Relaxed structures from a DFT study of these cases:
- an In dangling bond (backed by two As and one O) with added Cl near the interface of HfO2 on In-terminated InAs(001)
- an In dangling bond (backed by two As and one O) near the interface of HfO2 on In-terminated InAs(001)

They can include metastable forms and reference structures, such as a clean host or a free molecule. Learned potentials proposed many of the starting structures, and made any amorphous part.

A periodic cell (As40HHf42In48O95, charge +1), relaxed in r2SCAN:
226
Lattice="12.2171 0 0 0 12.2171 0 -0.5656 0.4822 28.2393" pbc="T T T"
O 0.882 0.717 0.033
In 5.921 3.26 0.248
In 12.023 2.713 0.272
In 8.621 6.888 0.397
In 9.227 11.854 0.47
In 3.15 5.783 0.614
In 2.82 0.064 0.779
As 10.675 7.95 1.601
As 7.431 4.872 1.726
As 1.198 4.51 1.761
As 4.499 7.773 1.758
As 7.318 10.701 1.798
As 10.358 1.546 1.86
As 4.546 1.662 1.907
As 1.291 10.624 2.051
In 11.934 6.222 3.185
In 2.88 3.153 3.335
In 8.887 3.244 3.284
In 9.034 9.231 3.261
In 5.974 0.073 3.412
In 12.004 0.08 3.384
In 5.959 6.313 3.387
In 2.916 9.104 3.393
As 4.389 4.729 4.846
As 10.496 4.684 4.811
As 1.3 7.612 4.843
As 1.367 1.611 4.865
As 7.463 1.667 4.887
As 7.543 7.761 4.897
As 4.42 10.738 4.884
As 10.461 10.779 4.886
In 12.057 3.171 6.347
In 12.048 9.23 6.34
In 8.978 0.11 6.406
In 5.897 3.182 6.379
In 2.848 6.181 6.414
In 9.001 6.175 6.404
In 5.99 9.275 6.407
In 2.887 12.282 6.38
As 4.379 1.637 7.914
As 10.558 1.616 7.888
As 7.437 4.679 7.936
As 4.429 7.725 7.888
As 10.527 7.724 7.91
As 1.392 10.72 7.902
As 1.311 4.694 7.959
As 7.499 10.784 7.975
In 9.018 3.136 9.384
In 2.863 3.172 9.447
In -0.161 12.248 9.381
In 5.917 12.324 9.417
In 5.917 6.231 9.459
In -0.177 6.269 9.49
In 2.958 9.238 9.458
In 9.023 9.206 9.484
As 1.317 1.596 10.904
As 7.518 1.584 10.899
As 10.444 4.739 10.945
As 4.344 4.758 10.996
As 7.441 7.73 11.049
As 1.406 7.769 11.032
As 10.674 10.64 10.989
As 4.508 10.74 11.006
In -0.248 3.147 12.35
In 6.043 3.256 12.307
In 9.027 12.135 12.329
In 2.895 12.3 12.362
In 8.943 6.199 12.581
In 2.839 6.262 12.642
In 0.084 9.334 12.707
In 6.005 9.252 12.677
As 4.548 1.633 13.667
As 10.245 1.701 13.745
As 1.291 4.516 14.003
As 7.34 4.681 14.132
As 10.706 7.55 14.059
As 4.276 7.923 14.205
As 7.771 10.677 14.169
As 1.543 11.064 14.229
In 3.153 3.138 15.235
In 6.023 12.367 15.18
In 11.907 0.515 15.297
In 8.535 2.752 15.502
In 11.6 5.491 15.501
In 5.602 6.088 15.505
In 9.725 9.37 15.628
In 3.2 9.729 15.95
O 11.161 10.88 16.023
O 10.084 4.171 16.119
O 3.923 4.9 16.073
O 5.115 10.829 16.228
O 6.681 1.731 16.468
O 2.741 1.722 16.635
O -0.127 2.073 16.789
O 9.426 1.751 17.187
O 1.512 9.275 17.328
O 10.672 8.488 17.443
O 8.389 6.583 17.621
O 11.78 5.441 17.674
O 5.589 6.372 17.652
Hf 10.7 3.276 17.834
O 4.087 9.091 17.818
Hf -0.249 10.249 17.774
Hf 1.462 1.776 18.039
Hf 3.848 5.322 18.077
Hf 5.641 10.404 18.176
Hf 5.824 1.858 18.297
O 4.673 3.397 18.32
O 0.771 11.999 18.273
Hf 10.193 6.77 18.458
O 7.512 11.458 18.48
O 4.883 12.332 18.507
O 2.254 3.951 18.557
O 10.086 10.943 18.583
O 2.28 6.58 18.698
Hf 9.049 0.559 18.797
O 6.975 8.956 18.816
Hf 7.049 6.862 18.987
O 9.73 4.674 19.129
Hf 2.543 8.717 19.098
O 0.087 3.158 19.213
O 7.539 2.086 19.283
Hf 0.74 5.229 19.448
O 10.011 2.194 19.642
O 2.563 1.321 19.704
O 0.432 9.682 19.683
Hf 8.617 10.02 19.717
O 9 7.819 19.84
O 2.878 10.635 19.775
O 11.729 6.963 19.909
O 7.209 5.125 20.056
O 4.337 5.155 20.057
O 4.328 7.96 20.184
O 5.34 10.477 20.238
Hf 3.449 3.268 20.257
Hf 8.454 3.573 20.323
O 5.021 1.936 20.438
Hf 1.219 11.574 20.44
Hf 4.233 12.161 20.474
O 11.717 0.372 20.55
O 8.982 11.902 20.716
O 2.113 4.963 20.993
Hf 11.523 2.436 21.108
O 1.809 7.904 21.099
O 10.202 9.584 21.221
Hf -0.09 8.476 21.273
O -0.315 4.62 21.382
Hf 3.436 6.56 21.413
O 6.852 7.361 21.429
Hf 5.58 8.95 21.532
O 7.649 9.812 21.677
O 1.215 2.588 21.844
O 2.646 12.227 21.855
O 5.791 12.39 21.905
O 6.952 3.341 22.024
O 9.713 3.293 21.987
O 8.849 5.892 22.026
Hf 8.851 8.001 21.996
Hf 10.545 11.572 22.075
O 0.385 10.519 22.158
O 3.724 2.982 22.294
Hf 6.876 5.354 22.332
O 4.978 5.693 22.515
Hf 5.497 2.008 22.605
O 10.83 7.474 22.62
O 11.18 1.215 22.702
Hf 10.537 5.152 22.814
O 4.177 8.124 22.776
Hf 1.384 4.531 22.894
Hf 2.319 1.521 23.244
O 5.568 10.154 23.248
Hf 7.14 11.458 23.175
O 2.711 5.928 23.315
O 9.007 12.336 23.367
O 0.065 5.698 23.853
Hf 9.826 2 23.977
O 8.576 8.101 23.952
O 10.808 10.694 24.016
O 4.078 1.116 24.108
O 6.674 1.095 24.098
O 11.098 3.563 24.121
O 6.835 5.387 24.337
O 1.013 0.489 24.35
O 1.877 3.244 24.354
Hf 4.498 6.208 24.434
Hf 0.691 10.642 24.373
O 0.342 8.636 24.643
Hf 4.227 9.315 24.569
O 9.803 5.778 24.672
O 2.714 10.646 24.734
Hf 10.571 7.864 24.794
O 8.363 3.063 24.876
O 7.761 10.589 24.96
O 5.738 7.864 25.053
O 3.161 7.707 25.228
O 4.113 4.591 25.44
O 10.614 1.012 25.527
Hf 11.561 4.855 25.738
Hf 7.459 8.633 25.714
Hf 9.622 11.252 25.677
Hf 8.236 4.912 25.882
Hf 7 1.857 25.955
O 9.693 9.171 26.023
Hf 3.908 12.302 26.027
Hf 1.306 7.467 26.119
O 5.034 10.474 26.067
O 11.499 6.865 26.249
Hf 0.332 1.06 26.278
Hf 2.526 3.729 26.296
O 1.351 5.38 26.268
O 0.121 11.181 26.274
O 2.434 1.532 26.503
O 0.24 3.159 26.587
O 8.083 6.799 26.589
O 8.209 0.52 26.657
O 5.272 1.318 26.717
O 6.887 3.679 26.963
O 9.999 4.375 26.957
H 2.908 6.999 27.307
O 0.982 8.632 27.603
O 6.919 8.916 27.655
O 10.05 11.184 27.687
O 3.479 11.509 27.858
O 3.39 4.35 28.041
In -0.421 10.044 28.154
In 5.11 10.036 28.222

A periodic cell (As40HHf42In48O95, charge +1), relaxed in r2SCAN:
226
Lattice="12.2171 0 0 0 12.2171 0 -0.5656 0.4822 28.2393" pbc="T T T"
O 0.893 0.74 0.045
In 5.892 3.259 0.215
In 12.049 2.763 0.257
In 8.618 6.886 0.403
In 9.286 11.9 0.46
In 2.857 0.103 0.759
In 2.764 6.521 0.76
As 10.674 7.95 1.609
As 1.224 4.623 1.724
As 7.386 4.888 1.704
As 7.364 10.771 1.802
As 10.382 1.61 1.855
As 4.574 1.668 1.935
As 4.542 8.021 1.867
As 1.307 10.672 2.042
In 11.915 6.216 3.212
In 2.909 3.231 3.266
In 8.868 3.286 3.272
In 9.043 9.266 3.258
In 5.986 0.101 3.444
In 12.013 0.125 3.375
In 5.917 6.322 3.366
In 2.912 9.262 3.514
As 1.381 1.686 4.823
As 10.464 4.71 4.832
As 1.293 7.656 4.842
As 7.476 1.705 4.898
As 4.374 4.764 4.854
As 7.517 7.789 4.865
As 10.471 10.817 4.879
As 4.443 10.83 4.981
In 12.053 3.195 6.337
In 12.042 9.264 6.347
In 8.987 0.139 6.409
In 2.865 0.163 6.405
In 5.898 3.218 6.378
In 2.833 6.222 6.417
In 8.972 6.221 6.402
In 6 9.289 6.431
As 10.563 1.643 7.892
As 4.381 1.694 7.936
As 7.429 4.713 7.942
As 4.424 7.746 7.897
As 10.515 7.755 7.907
As 1.389 10.763 7.898
As 1.301 4.721 7.956
As 7.507 10.813 7.981
In 9.014 3.161 9.379
In -0.167 12.271 9.39
In 5.911 12.347 9.415
In 2.852 3.214 9.461
In -0.19 6.292 9.485
In 5.906 6.251 9.471
In 9.021 9.23 9.493
In 2.95 9.27 9.453
As 1.314 1.618 10.908
As 7.516 1.604 10.895
As 10.441 4.756 10.945
As 4.34 4.78 11.013
As 1.401 7.788 11.024
As 10.673 10.657 10.996
As 4.506 10.759 11.005
As 7.438 7.747 11.052
In 6.039 3.267 12.31
In 9.019 12.15 12.325
In 11.961 3.161 12.352
In 2.888 12.313 12.361
In 8.936 6.208 12.582
In 2.826 6.281 12.644
In 0.079 9.341 12.709
In 5.999 9.264 12.677
As 4.548 1.635 13.666
As 10.243 1.706 13.746
As 1.287 4.525 14.003
As 7.339 4.685 14.136
As 10.703 7.551 14.058
As 4.276 7.926 14.205
As 7.77 10.683 14.166
As 1.543 11.065 14.227
In 3.147 3.136 15.229
In 6.016 12.361 15.179
In 11.902 0.504 15.289
In 8.527 2.745 15.502
In 11.592 5.489 15.5
In 5.595 6.085 15.507
In 9.717 9.365 15.627
In 3.199 9.721 15.948
O 11.157 10.87 16.019
O 10.08 4.162 16.116
O 3.92 4.893 16.072
O 5.114 10.819 16.225
O 6.678 1.723 16.467
O 2.732 1.712 16.62
O -0.133 2.056 16.784
O 9.419 1.737 17.185
O 1.513 9.26 17.322
O 10.67 8.474 17.44
O 8.386 6.57 17.621
O 11.777 5.431 17.67
O 5.588 6.356 17.654
Hf 10.696 3.261 17.827
O 4.091 9.071 17.813
Hf -0.25 10.234 17.767
Hf 1.459 1.761 18.031
Hf 3.848 5.301 18.079
Hf 5.642 10.387 18.172
Hf 5.822 1.842 18.296
O 4.668 3.376 18.315
O 0.768 11.982 18.267
Hf 10.19 6.755 18.457
O 7.512 11.443 18.482
O 4.885 12.314 18.503
O 2.25 3.932 18.554
O 10.086 10.928 18.581
O 2.279 6.562 18.693
Hf 9.049 0.543 18.796
O 6.979 8.941 18.811
Hf 7.048 6.849 18.987
O 9.728 4.657 19.125
Hf 2.547 8.696 19.09
O 0.083 3.141 19.202
O 7.538 2.067 19.283
Hf 0.737 5.21 19.442
O 10.012 2.176 19.638
O 2.565 1.294 19.69
O 0.431 9.665 19.675
Hf 8.618 10.005 19.717
O 9.002 7.806 19.84
O 2.879 10.614 19.763
O 11.727 6.942 19.908
O 4.333 5.13 20.058
O 7.212 5.112 20.057
O 4.332 7.938 20.183
O 5.34 10.456 20.234
Hf 3.435 3.243 20.259
Hf 8.453 3.554 20.319
O 5.015 1.917 20.435
Hf 1.221 11.554 20.429
Hf 4.232 12.14 20.469
O 11.716 12.563 20.551
O 8.986 11.887 20.721
O 2.109 4.953 20.987
Hf 11.523 2.417 21.1
O 1.812 7.889 21.093
O 10.203 9.571 21.22
Hf -0.087 8.458 21.263
O -0.316 4.594 21.373
Hf 3.437 6.542 21.413
O 6.855 7.349 21.43
Hf 5.579 8.933 21.532
O 7.649 9.797 21.677
O 1.229 2.564 21.805
O 2.645 12.2 21.842
O 5.795 12.37 21.897
O 6.95 3.325 22.018
O 9.71 3.275 21.981
O 8.852 5.885 22.025
Hf 8.855 7.991 21.998
Hf 10.554 11.55 22.077
O 0.388 10.491 22.158
O 3.723 2.968 22.291
Hf 6.88 5.338 22.326
O 4.983 5.678 22.508
Hf 5.494 1.991 22.598
O 10.837 7.472 22.625
O 11.183 1.2 22.697
Hf 10.537 5.133 22.803
O 4.173 8.112 22.779
Hf 1.39 4.51 22.886
Hf 2.305 1.496 23.235
O 5.573 10.137 23.25
Hf 7.142 11.442 23.169
O 2.714 5.912 23.315
O 9.02 12.302 23.383
O 0.062 5.684 23.829
Hf 9.834 1.974 23.982
O 8.586 8.091 23.957
O 10.824 10.659 24.032
O 4.074 1.089 24.087
O 6.682 1.084 24.087
O 11.097 3.544 24.109
O 1.001 0.451 24.343
O 1.857 3.199 24.316
O 6.84 5.371 24.334
Hf 4.513 6.172 24.435
Hf 0.707 10.618 24.375
Hf 4.244 9.286 24.572
O 9.81 5.765 24.667
O 0.369 8.609 24.686
O 2.728 10.613 24.727
Hf 10.58 7.849 24.796
O 8.375 3.049 24.87
O 7.759 10.568 24.96
O 5.751 7.841 25.051
O 3.182 7.673 25.266
O 4.123 4.558 25.413
O 10.628 0.976 25.525
Hf 11.567 4.833 25.714
Hf 7.464 8.612 25.717
Hf 9.613 11.228 25.669
Hf 7.002 1.846 25.948
Hf 8.242 4.896 25.88
O 9.701 9.153 26.033
Hf 3.909 12.28 26.001
Hf 1.336 7.391 26.099
O 5.048 10.461 26.057
O 1.357 5.359 26.182
O 11.512 6.844 26.247
Hf 0.338 1.024 26.298
Hf 2.528 3.691 26.292
O 0.19 11.126 26.314
O 2.419 1.468 26.472
O 8.217 0.511 26.649
O 0.248 3.141 26.569
O 8.087 6.784 26.596
O 5.276 1.29 26.691
O 6.901 3.664 26.958
O 10.012 4.364 26.952
H 2.889 6.727 27.401
O 1.012 8.464 27.744
O 6.924 8.918 27.658
O 10.077 11.188 27.678
O 3.496 11.508 27.852
O 3.372 4.079 27.986
In -0.413 10.019 28.179
In 5.174 10.119 28.22

A periodic cell (As40HHf42In48O95, charge -1), relaxed in r2SCAN:
226
Lattice="12.2171 0 0 0 12.2171 0 -0.5656 0.4822 28.2393" pbc="T T T"
O 0.873 0.743 0.033
In 12.036 2.763 0.235
In 5.906 3.262 0.208
In 8.622 6.885 0.409
In 9.294 11.911 0.439
In 2.863 0.117 0.718
In 2.761 6.529 0.762
As 10.669 7.968 1.603
As 1.206 4.634 1.704
As 7.374 4.902 1.707
As 10.368 1.624 1.844
As 7.356 10.799 1.774
As 4.564 1.679 1.921
As 4.531 8.038 1.863
As 1.307 10.696 2.019
In 2.89 3.244 3.247
In 11.906 6.23 3.206
In 9.02 9.293 3.239
In 8.854 3.298 3.274
In 5.969 0.111 3.436
In 11.999 0.135 3.361
In 5.899 6.341 3.366
In 2.893 9.282 3.508
As 1.349 1.714 4.801
As 10.441 4.737 4.822
As 4.339 4.789 4.833
As 1.268 7.681 4.833
As 7.486 7.835 4.847
As 7.446 1.726 4.889
As 10.435 10.845 4.859
As 4.417 10.855 4.973
In 12.025 3.217 6.338
In 11.994 9.285 6.335
In 2.824 0.191 6.391
In 8.955 0.164 6.413
In 5.862 3.249 6.366
In 2.804 6.245 6.417
In 8.948 6.275 6.38
In 5.96 9.315 6.445
As 4.324 1.741 7.908
As 10.524 1.678 7.885
As 1.262 4.754 7.949
As 7.381 4.787 7.888
As 4.369 7.782 7.9
As 10.484 7.782 7.907
As 1.321 10.805 7.859
As 7.471 10.842 7.982
In 8.981 3.263 9.329
In 5.847 0.174 9.393
In 2.833 9.291 9.44
In 11.996 12.288 9.404
In 2.805 3.249 9.473
In 5.874 6.297 9.475
In 11.994 6.318 9.511
In 8.993 9.262 9.514
As 7.428 1.749 10.785
As 1.246 1.665 10.904
As 4.378 10.815 10.923
As 4.281 4.844 11.004
As 10.394 4.796 10.957
As 7.405 7.772 11.05
As 10.62 10.704 11.014
As 1.294 7.853 11.064
In 8.863 12.251 12.176
In 5.97 3.324 12.315
In 11.9 3.194 12.393
In 2.797 12.34 12.364
In 2.756 6.338 12.649
In 8.962 6.307 12.639
In 5.93 9.39 12.572
In -0.111 9.298 12.854
As 4.454 1.693 13.645
As 10.204 1.661 13.716
As 7.677 10.791 13.935
As 1.212 4.598 14.029
As 7.344 4.692 14.12
As 4.284 7.963 14.156
As 1.492 11.051 14.223
As 10.444 7.718 14.308
In 5.976 12.372 15.065
In 3.065 3.178 15.227
In 11.798 0.417 15.314
In 8.531 2.718 15.485
In 11.473 5.583 15.489
In 5.598 6.109 15.463
In 3.236 9.741 15.927
O 10.074 4.131 16.132
O 3.919 4.919 16.055
O 11.099 10.834 16.092
In 9.076 9.401 16.161
O 5.139 10.841 16.216
O 6.691 1.701 16.418
O 2.758 1.721 16.62
O -0.124 2.007 16.785
O 9.438 1.696 17.185
O 1.595 9.27 17.308
O 5.638 6.346 17.632
O 11.797 5.366 17.693
O 8.459 6.552 17.657
O 10.943 8.35 17.655
Hf -0.252 10.126 17.716
Hf 10.73 3.224 17.816
O 4.15 9.062 17.805
Hf 1.475 1.695 18.024
Hf 3.885 5.311 18.056
Hf 5.861 1.828 18.248
Hf 5.698 10.376 18.153
O 4.726 3.383 18.299
O 0.825 11.955 18.314
O 2.301 3.933 18.54
Hf 10.263 6.71 18.527
O 7.549 11.412 18.53
O 4.928 12.301 18.484
O 10.145 10.91 18.647
O 2.311 6.554 18.695
Hf 9.1 0.503 18.797
Hf 7.091 6.817 18.985
O 6.939 8.893 18.966
Hf 2.595 8.692 19.071
O 0.131 3.09 19.207
O 9.765 4.593 19.161
O 7.57 2.045 19.252
Hf 0.786 5.159 19.428
O 10.047 2.125 19.646
O 2.633 1.32 19.679
O 0.5 9.621 19.686
Hf 8.653 9.971 19.725
O 2.928 10.605 19.752
O 9.033 7.782 19.876
O 4.382 5.141 20.038
O 11.778 6.853 19.998
O 7.251 5.087 20.077
Hf 3.503 3.237 20.215
O 4.357 7.926 20.18
O 5.366 10.467 20.227
Hf 8.48 3.508 20.317
O 5.077 1.913 20.418
Hf 1.238 11.499 20.398
Hf 4.26 12.14 20.445
O 11.746 12.527 20.585
O 9 11.864 20.761
O 2.159 4.911 20.983
Hf 11.549 2.383 21.104
O 1.859 7.866 21.121
O 10.236 9.546 21.243
Hf -0.036 8.423 21.266
O -0.277 4.54 21.391
Hf 3.475 6.521 21.403
O 6.887 7.319 21.472
Hf 5.623 8.919 21.491
O 7.683 9.774 21.697
O 1.236 2.526 21.83
O 2.668 12.18 21.821
O 5.821 12.36 21.891
O 9.733 3.245 21.99
O 6.986 3.301 22.026
O 8.893 5.867 22.046
Hf 8.89 7.969 22.013
Hf 10.582 11.52 22.083
O 0.415 10.46 22.178
O 3.742 2.93 22.266
Hf 6.915 5.321 22.32
O 5.009 5.621 22.507
Hf 5.521 1.98 22.58
O 11.193 1.178 22.713
O 10.869 7.459 22.655
Hf 10.577 5.109 22.804
O 4.238 8.072 22.773
Hf 1.433 4.473 22.875
Hf 7.169 11.421 23.137
Hf 2.335 1.461 23.211
O 5.594 10.127 23.225
O 2.744 5.891 23.31
O 9.048 12.265 23.428
O 0.102 5.646 23.828
Hf 9.841 1.962 23.975
O 8.613 8.072 23.978
O 10.85 10.628 24.047
O 4.099 1.067 24.09
O 6.711 1.079 24.072
O 11.106 3.526 24.127
O 1.032 0.435 24.345
O 1.903 3.171 24.315
O 6.87 5.367 24.338
Hf 4.541 6.157 24.42
Hf 0.735 10.601 24.365
Hf 4.277 9.27 24.548
O 9.843 5.753 24.676
O 0.398 8.597 24.694
O 2.755 10.592 24.709
Hf 10.602 7.844 24.803
O 8.392 3.048 24.874
O 7.763 10.547 24.951
O 5.773 7.831 25.059
O 3.205 7.664 25.253
O 4.151 4.55 25.413
O 10.644 0.97 25.525
Hf 9.615 11.222 25.643
Hf 11.6 4.825 25.71
Hf 7.486 8.601 25.718
Hf 7.008 1.843 25.93
Hf 8.266 4.891 25.874
O 9.719 9.151 26.043
O 5.062 10.451 26.046
Hf 3.924 12.264 25.987
Hf 1.366 7.385 26.097
O 1.39 5.354 26.177
O 11.542 6.834 26.249
Hf 0.347 1.014 26.286
Hf 2.549 3.679 26.284
O 0.228 11.122 26.317
O 2.436 1.452 26.5
O 8.222 0.511 26.63
O 0.282 3.138 26.562
O 8.109 6.773 26.608
O 5.288 1.275 26.684
O 6.916 3.659 26.956
O 10.042 4.349 26.957
H 2.906 6.73 27.41
O 1.025 8.465 27.738
O 6.932 8.912 27.659
O 10.084 11.198 27.661
O 3.504 11.493 27.843
O 3.387 4.081 27.98
In -0.407 10.024 28.162
In 5.179 10.113 28.21

A periodic cell (As40HHf42In48O95, charge +1), relaxed in HSE06:
226
Lattice="12.2171 0 0 0 12.2171 0 -0.5656 0.4822 28.2393" pbc="T T T"
O 1.012 0.688 0.053
In 5.929 3.274 0.267
In 0.076 2.609 0.443
In 8.627 6.888 0.386
In 9.272 11.864 0.465
In 3.198 5.778 0.609
In 2.874 12.208 0.871
As 10.679 7.942 1.61
As 7.456 4.868 1.74
As 1.288 4.528 1.842
As 4.531 7.771 1.763
As 7.357 10.714 1.797
As 10.421 1.542 1.863
As 4.576 1.657 1.93
As 1.287 10.588 2.097
In 11.936 6.228 3.206
In 8.93 3.238 3.28
In 9.046 9.225 3.267
In 6.017 0.073 3.424
In 12.012 0.061 3.43
In 2.947 3.14 3.397
In 5.986 6.308 3.396
In 2.943 9.077 3.413
As 10.52 4.673 4.825
As 1.393 1.599 4.884
As 7.505 1.665 4.891
As 4.437 4.731 4.883
As 1.322 7.599 4.861
As 7.561 7.758 4.906
As 4.447 10.733 4.883
As 10.472 10.756 4.91
In 5.941 3.171 6.395
In 12.081 3.16 6.36
In 2.87 6.171 6.433
In 9.021 6.171 6.408
In 12.073 9.219 6.356
In 6.006 9.269 6.412
In 2.915 12.269 6.39
In 8.999 12.319 6.42
As 4.407 1.629 7.916
As 10.577 1.61 7.897
As 7.466 4.676 7.947
As 4.449 7.722 7.896
As 10.546 7.715 7.916
As 1.413 10.715 7.909
As 1.331 4.683 7.968
As 7.514 10.777 7.98
In 9.038 3.128 9.393
In 2.886 3.16 9.448
In -0.141 12.242 9.386
In 5.935 12.315 9.424
In 5.935 6.223 9.461
In -0.162 6.256 9.492
In 2.979 9.234 9.461
In 9.04 9.2 9.484
As 1.337 1.589 10.904
As 7.532 1.578 10.9
As 10.461 4.732 10.949
As 4.361 4.751 10.995
As 7.457 7.723 11.046
As 1.421 7.763 11.022
As 10.683 10.639 10.987
As 4.522 10.735 11.01
In -0.23 3.14 12.344
In 6.048 3.241 12.305
In 9.035 12.129 12.329
In 2.906 12.291 12.364
In 8.952 6.19 12.577
In 2.854 6.265 12.63
In 6.02 9.242 12.672
In 0.094 9.322 12.69
As 4.555 1.623 13.666
As 10.258 1.696 13.735
As 1.302 4.522 13.985
As 10.719 7.543 14.044
As 7.343 4.673 14.122
As 4.289 7.918 14.197
As 7.777 10.672 14.163
As 1.542 11.051 14.217
In 3.152 3.135 15.217
In 6.027 12.358 15.183
In -0.306 0.51 15.287
In 8.551 2.756 15.486
In 11.613 5.487 15.489
In 5.597 6.072 15.495
In 9.748 9.372 15.6
In 3.198 9.725 15.945
O 11.164 10.885 16.015
O 10.104 4.168 16.093
O 3.926 4.887 16.058
O 5.109 10.832 16.223
O 6.669 1.718 16.462
O 2.7 1.739 16.611
O -0.148 2.047 16.794
O 9.401 1.777 17.186
O 1.505 9.294 17.323
O 10.66 8.501 17.424
O 5.587 6.366 17.632
O 8.387 6.598 17.608
O 11.773 5.453 17.659
Hf 10.692 3.285 17.823
O 4.071 9.105 17.81
Hf -0.261 10.259 17.773
Hf 1.448 1.783 18.037
Hf 3.838 5.324 18.062
Hf 5.628 10.41 18.176
Hf 5.817 1.861 18.292
O 4.663 3.398 18.319
O 0.759 12.005 18.291
Hf 10.188 6.779 18.443
O 2.246 3.96 18.549
O 7.504 11.459 18.482
O 4.878 12.337 18.506
O 10.073 10.955 18.573
O 2.272 6.585 18.686
Hf 9.036 0.569 18.794
O 6.961 8.962 18.81
Hf 7.048 6.87 18.969
O 9.72 4.678 19.105
Hf 2.53 8.729 19.095
O 0.076 3.17 19.205
O 7.533 2.091 19.275
Hf 0.736 5.238 19.441
O 10.003 2.201 19.633
O 2.561 1.345 19.696
O 0.421 9.686 19.677
Hf 8.604 10.03 19.714
O 8.989 7.829 19.825
O 2.863 10.645 19.779
O 11.715 6.965 19.894
O 7.206 5.134 20.039
O 4.318 5.171 20.034
Hf 3.451 3.277 20.241
O 4.297 7.981 20.187
O 5.323 10.486 20.233
Hf 8.447 3.582 20.311
O 5.018 1.937 20.429
Hf 1.201 11.573 20.443
Hf 4.217 12.17 20.47
O 11.711 0.381 20.573
O 8.98 11.905 20.706
O 2.101 4.954 20.983
Hf 11.506 2.448 21.109
O 1.784 7.904 21.084
O 10.183 9.588 21.22
Hf -0.111 8.481 21.264
O -0.325 4.629 21.389
Hf 3.415 6.564 21.402
O 6.835 7.367 21.411
Hf 5.565 8.956 21.527
O 7.629 9.813 21.666
O 2.624 12.243 21.845
O 1.178 2.593 21.873
O 5.771 12.392 21.908
O 6.936 3.349 22.005
O 9.701 3.311 21.973
O 8.829 5.9 22.021
Hf 8.832 8.002 21.986
Hf 10.531 11.579 22.08
O 0.363 10.512 22.155
O 3.706 2.962 22.279
Hf 6.851 5.362 22.306
O 4.949 5.68 22.483
Hf 5.487 2.008 22.601
O 10.814 7.481 22.613
O 11.126 1.232 22.695
Hf 10.513 5.154 22.821
O 4.179 8.107 22.781
Hf 1.361 4.542 22.892
Hf 2.31 1.532 23.247
O 5.548 10.149 23.245
Hf 7.113 11.458 23.187
O 2.69 5.939 23.294
O 8.987 12.316 23.38
O 0.035 5.681 23.867
O 8.557 8.124 23.938
Hf 9.803 1.995 23.999
O 10.807 10.705 24.03
O 4.072 1.119 24.1
O 6.66 1.093 24.096
O 11.04 3.57 24.147
O 0.987 0.494 24.343
O 6.772 5.414 24.304
O 1.846 3.256 24.356
Hf 4.496 6.221 24.404
Hf 0.682 10.644 24.384
Hf 4.208 9.311 24.575
O 9.769 5.807 24.651
O 0.321 8.64 24.652
O 2.707 10.659 24.724
Hf 10.549 7.865 24.784
O 8.316 3.061 24.864
O 7.731 10.597 24.972
O 5.713 7.876 25.06
O 3.136 7.708 25.225
O 4.08 4.618 25.422
O 10.614 0.997 25.527
Hf 7.444 8.633 25.712
Hf 9.598 11.248 25.67
Hf 11.492 4.849 25.772
Hf 8.2 4.918 25.87
Hf 6.985 1.85 25.961
O 9.659 9.172 26.011
Hf 3.885 12.305 26.024
Hf 1.279 7.455 26.118
O 5.003 10.464 26.077
O 11.473 6.867 26.24
Hf 0.347 1.065 26.27
Hf 2.522 3.754 26.281
O 1.31 5.369 26.3
O 0.169 11.199 26.292
O 2.432 1.561 26.438
O 0.177 3.15 26.649
O 8.038 6.805 26.59
O 8.213 0.529 26.671
O 5.265 1.289 26.709
O 9.892 4.441 26.903
O 6.843 3.67 26.956
H 2.895 7.009 27.304
O 0.953 8.624 27.595
O 6.92 8.921 27.661
O 10.075 11.182 27.678
O 3.49 11.516 27.87
O 3.412 4.352 28.037
In -0.396 10.063 28.16
In 5.135 10.051 28.221
